Relaxed surfaces of Co2Ge3O8 (Pmn21)

Miller indices refer to the conventional cell with roughly a = 5.8 Å, b = 4.9 Å, c = 9.2 Å. A slab's termination, or an adsorbate's site, needn't be the most stable one. Unless it was free, the lattice is the bulk crystal's, which may come from another functional.

A (001) slab (16 Co, 24 Ge and 64 O atoms), relaxed in r2SCAN with the first 52 atoms held:
104
Lattice="4.9186 0 0 0 11.5696 0 0 0 31.8134" pbc="T T F"
Co 0.877 2.892 11.703
Co 0.877 8.677 11.703
O 4.159 0 12.697
O 4.018 2.892 12.694
O 4.159 5.785 12.697
O 4.018 8.677 12.694
O 1.708 1.366 12.754
O 1.708 4.419 12.754
O 1.708 7.15 12.754
O 1.708 10.204 12.754
Ge 0.879 0 13.702
Ge 3.285 1.522 13.706
Ge 3.285 4.263 13.706
Ge 0.879 5.785 13.702
Ge 3.285 7.307 13.706
Ge 3.285 10.048 13.706
O 2.516 0 14.706
O 2.516 5.785 14.706
O 4.836 1.266 14.787
O 2.67 2.892 14.799
O 4.836 4.519 14.787
O 4.836 7.05 14.787
O 2.67 8.677 14.799
O 4.836 10.304 14.787
Co 0.834 2.892 15.417
Co 0.834 8.677 15.417
Co 4.042 0 16.397
Co 4.042 5.785 16.397
O 0.901 0 17.387
O 3.211 1.527 17.447
O 0.76 2.892 17.39
O 3.211 4.258 17.447
O 0.901 5.785 17.387
O 3.211 7.312 17.447
O 0.76 8.677 17.39
O 3.211 10.043 17.447
Ge 1.634 1.37 18.399
Ge 4.04 2.892 18.395
Ge 1.634 4.414 18.399
Ge 1.634 7.155 18.399
Ge 4.04 8.677 18.395
Ge 1.634 10.199 18.399
O 2.403 2.892 19.399
O 2.403 8.677 19.399
O 2.248 0 19.492
O 0.082 1.627 19.48
O 0.082 4.158 19.48
O 2.248 5.785 19.492
O 0.082 7.412 19.48
O 0.082 9.943 19.48
Co 4.084 0 20.11
Co 4.084 5.785 20.11
Co 4.017 -0.001 7.406
Co 4.017 5.784 7.406
O 0.949 5.772 7.902
O 0.949 11.556 7.902
O 3.167 1.589 7.988
O 0.742 2.888 8.035
O 3.188 4.209 8.013
O 3.167 7.374 7.988
O 0.742 8.673 8.035
O 3.188 9.994 8.013
Ge 1.597 1.405 8.965
Ge 4.051 2.886 9.009
Ge 1.597 4.372 8.972
Ge 1.597 7.19 8.965
Ge 4.051 8.671 9.009
Ge 1.597 10.156 8.972
O 2.244 0 10.01
O 2.406 2.891 10.005
O 2.244 5.785 10.01
O 2.406 8.676 10.005
O 0.049 1.589 10.073
O 0.055 4.179 10.087
O 0.049 7.374 10.073
O 0.055 9.964 10.087
Co 4.031 5.777 10.751
Co 4.031 11.562 10.751
Co 0.881 2.892 21.12
Co 0.881 8.677 21.12
O 4.176 0.001 22.051
O 1.737 1.392 22.114
O 4.024 2.892 22.077
O 1.739 4.396 22.113
O 4.176 5.786 22.051
O 1.737 7.177 22.114
O 4.024 8.677 22.077
O 1.739 10.181 22.113
Ge 0.895 0 23.076
Ge 3.315 1.499 23.116
Ge 3.316 4.287 23.115
Ge 0.895 5.785 23.076
Ge 3.315 7.284 23.116
Ge 3.316 10.071 23.115
O 2.505 0.001 24.037
O 2.505 5.786 24.037
O 4.882 1.278 24.103
O 4.882 4.507 24.103
O 4.882 7.063 24.103
O 4.882 10.292 24.103
O 2.723 2.893 24.235
O 2.723 8.678 24.235
Co 0.835 2.893 24.527
Co 0.835 8.678 24.527

A (101) slab (24 Co, 36 Ge and 96 O atoms), relaxed in r2SCAN with the first 64 atoms held:
156
Lattice="4.9186 0 0 0 22.0518 0 0 0 28.6557" pbc="T T F"
Ge 0.879 2.518 11.27
Ge 4.04 8.031 11.27
Ge 0.879 13.544 11.27
Ge 4.04 19.057 11.27
O 2.516 3.373 11.796
O 2.403 8.886 11.796
O 2.516 14.399 11.796
O 2.403 19.912 11.796
O 1.708 0.995 11.935
O 3.211 6.507 11.935
O 1.708 12.02 11.935
O 3.211 17.533 11.935
Ge 3.285 1.723 12.568
Ge 1.634 7.236 12.568
Ge 3.285 12.749 12.568
Ge 1.634 18.262 12.568
Co 4.042 4.812 12.683
Co 0.877 10.325 12.683
Co 4.042 15.838 12.683
Co 0.877 21.351 12.683
O 4.836 2.777 12.916
O 0.082 8.29 12.916
O 4.836 13.803 12.916
O 0.082 19.316 12.916
O 4.018 0.143 13.203
O 0.901 5.656 13.203
O 4.018 11.169 13.203
O 0.901 16.681 13.203
O 2.67 1.934 14.307
O 2.248 7.447 14.307
O 2.67 12.96 14.307
O 2.248 18.473 14.307
O 3.211 4.905 14.534
O 1.708 10.418 14.534
O 3.211 15.931 14.534
O 1.708 21.444 14.534
Co 0.834 2.46 14.632
Co 4.084 7.973 14.632
Co 0.834 13.486 14.632
Co 4.084 18.999 14.632
Ge 3.285 0.285 14.901
Ge 1.634 5.798 14.901
Ge 3.285 11.311 14.901
Ge 1.634 16.824 14.901
O 4.836 1.07 15.686
O 0.76 4.141 15.667
O 0.082 6.583 15.686
O 4.159 9.654 15.667
O 4.836 12.096 15.686
O 0.76 15.167 15.667
O 0.082 17.609 15.686
O 4.159 20.679 15.667
Ge 4.04 4.996 16.194
Ge 0.879 10.509 16.194
Ge 4.04 16.022 16.194
Ge 0.879 21.535 16.194
O 2.516 0.338 16.721
O 2.403 5.851 16.721
O 2.516 11.364 16.721
O 2.403 16.877 16.721
O 3.211 3.472 16.859
O 1.708 8.985 16.859
O 3.211 14.498 16.859
O 1.708 20.011 16.859
O 1.856 4.01 6.822
O 3.063 9.517 6.821
O 1.856 15.036 6.822
O 3.063 20.543 6.821
O 0.594 0.51 7.714
Ge 3.159 4.698 7.708
O 4.328 6.025 7.721
Ge 1.76 10.209 7.706
O 0.594 11.535 7.714
Ge 3.16 15.723 7.708
O 4.328 17.05 7.721
Ge 1.76 21.235 7.706
Co 0.989 2.515 7.809
Co 3.932 8.027 7.808
Co 0.989 13.541 7.808
Co 3.932 19.052 7.808
O 4.092 3.243 8.32
O 0.826 8.757 8.321
O 4.092 14.269 8.32
O 0.826 19.783 8.321
O 2.475 4.92 9.39
O 2.444 10.433 9.389
O 2.475 15.946 9.39
O 2.444 21.459 9.389
Co 4.32 0.05 9.479
Co 0.597 5.563 9.478
Co 4.32 11.076 9.479
Co 0.597 16.589 9.478
O 1.754 2.388 9.625
O 3.165 7.902 9.625
O 1.754 13.414 9.625
O 3.165 18.928 9.625
Ge 3.281 3.331 10.028
Ge 1.638 8.845 10.028
Ge 3.281 14.357 10.028
Ge 1.638 19.871 10.028
O 4.194 1.673 10.676
O 4.818 4.155 10.728
O 0.725 7.187 10.676
O 0.103 9.672 10.731
O 4.194 12.699 10.676
O 4.818 15.181 10.728
O 0.725 18.213 10.676
O 0.103 20.698 10.731
Co 4.066 1.794 17.566
Ge 1.652 4.205 17.564
Co 0.851 7.306 17.563
Ge 3.265 9.718 17.565
Co 4.066 12.82 17.565
Ge 1.652 15.231 17.564
Co 0.851 18.332 17.563
Ge 3.265 20.744 17.565
O 0.09 5.273 17.84
O 4.827 10.789 17.842
O 0.09 16.299 17.84
O 4.827 21.815 17.842
O 0.879 2.669 18.195
O 4.038 8.183 18.194
O 0.879 13.695 18.194
O 4.039 19.209 18.194
O 3.126 1.774 19.333
O 2.33 4.408 19.272
O 1.79 7.287 19.33
O 2.587 9.921 19.273
O 3.126 12.8 19.333
O 2.33 15.434 19.272
O 1.79 18.313 19.33
O 2.587 20.946 19.273
Co 4.134 5.08 19.608
Co 0.783 10.593 19.609
Co 4.134 16.106 19.608
Co 0.783 21.619 19.609
Ge 1.647 2.781 19.957
Ge 3.27 8.294 19.956
Ge 1.647 13.807 19.957
Ge 3.27 19.32 19.956
O 0.604 1.208 20.625
O 0.142 3.661 20.631
O 4.312 6.72 20.622
O 4.776 9.173 20.629
O 0.604 12.234 20.625
O 0.142 14.687 20.631
O 4.312 17.746 20.622
O 4.776 20.199 20.629
Ge 4.06 2.192 20.796
Ge 0.856 7.704 20.794
Ge 4.06 13.218 20.796
Ge 0.857 18.73 20.794
O 2.613 2.729 21.584
O 2.304 8.24 21.583
O 2.613 13.755 21.584
O 2.304 19.266 21.582

A (102) slab (16 Co, 24 Ge and 64 O atoms, net moment 0.1 μB), relaxed in r2SCAN with the first 63 atoms held:
104
Lattice="4.9186 0 0 0 14.8984 0 0 0 31.0764" pbc="T T F"
O 2.403 3.207 11.31
Ge 3.285 8.962 11.397
O 2.67 10.715 11.382
Ge 1.634 1.395 11.493
O 4.159 7.144 11.573
O 0.901 14.592 11.57
Co 0.834 11.104 11.862
O 0.082 2.275 12.17
Ge 0.879 7.777 12.353
O 4.836 9.444 12.398
O 1.708 6.12 12.477
Co 0.877 4.272 12.623
O 3.211 13.444 12.579
O 2.516 8.41 13.133
O 2.248 1.019 13.205
Ge 1.634 14.165 13.219
Ge 3.285 6.598 13.315
O 4.018 4.896 13.393
O 0.76 12.347 13.395
Co 4.084 1.409 13.685
O 4.836 7.478 13.993
Ge 4.04 12.98 14.175
O 0.082 14.647 14.22
O 3.211 11.323 14.299
O 1.708 3.748 14.401
Co 4.042 9.475 14.445
Ge 3.285 4.47 15.042
O 2.67 6.222 15.027
O 2.403 13.613 14.955
Ge 1.634 11.801 15.137
O 4.159 2.652 15.217
O 0.901 10.099 15.215
Co 0.834 6.612 15.507
O 0.082 12.681 15.815
Ge 0.879 3.285 15.997
O 4.836 4.951 16.042
O 1.708 1.627 16.122
O 3.211 8.951 16.223
Co 0.877 14.678 16.268
O 2.516 3.918 16.777
O 2.248 11.425 16.849
Ge 1.634 9.673 16.864
O 4.018 0.404 17.037
Ge 3.285 2.106 16.96
O 0.76 7.855 17.039
Co 4.084 11.815 17.329
O 4.836 2.986 17.637
Ge 4.04 8.488 17.82
O 3.211 6.83 17.944
O 0.082 10.154 17.865
O 1.708 14.154 18.045
Co 4.042 4.983 18.09
O 2.403 9.121 18.6
O 2.67 1.73 18.671
Ge 3.285 14.876 18.686
Ge 1.634 7.309 18.782
O 0.901 5.607 18.859
O 4.159 13.058 18.862
Co 0.834 2.119 19.151
O 0.082 8.189 19.459
Ge 0.879 13.691 19.642
O 4.836 0.459 19.687
O 1.708 12.033 19.766
O 2.907 5.738 6.861
Co 3.871 4.235 7.499
O 0.83 4.267 7.992
Ge 1.651 5.906 8.019
O 0.441 7.091 8.445
O 1.84 10.65 8.67
O 3.202 3.047 8.898
Co 0.966 8.948 9.074
Ge 1.616 3.683 9.628
O 2.381 5.467 9.613
Ge 3.203 11.035 9.646
O 0.767 1.979 9.778
O 4.081 9.419 9.767
Co 4.243 6.014 9.936
O 4.329 12.319 9.949
Ge 4.072 2.564 10.513
O 3.22 0.907 10.631
O 0.089 4.307 10.576
O 1.739 8.242 10.752
Co 4.034 14.007 10.882
O 3.102 4.368 19.676
Co 0.84 10.248 19.858
O 2.476 14.295 20.405
O 2.305 6.893 20.486
O 0.593 3.404 20.642
Ge 1.631 5.127 20.572
Ge 3.275 12.57 20.652
O 4.032 10.847 20.763
Co 4.108 7.394 21.038
Ge 4.051 4.248 21.182
O 4.842 13.356 21.275
O 0.119 5.707 21.502
O 1.772 9.643 21.511
O 2.599 4.514 22.1
Ge 3.27 10.36 22.422
O 2.633 12.149 22.383
O 4.309 8.625 22.53
Co 0.776 12.476 22.672
Ge 0.853 9.479 23.033
O 4.776 10.927 23.407
O 2.309 9.734 23.942
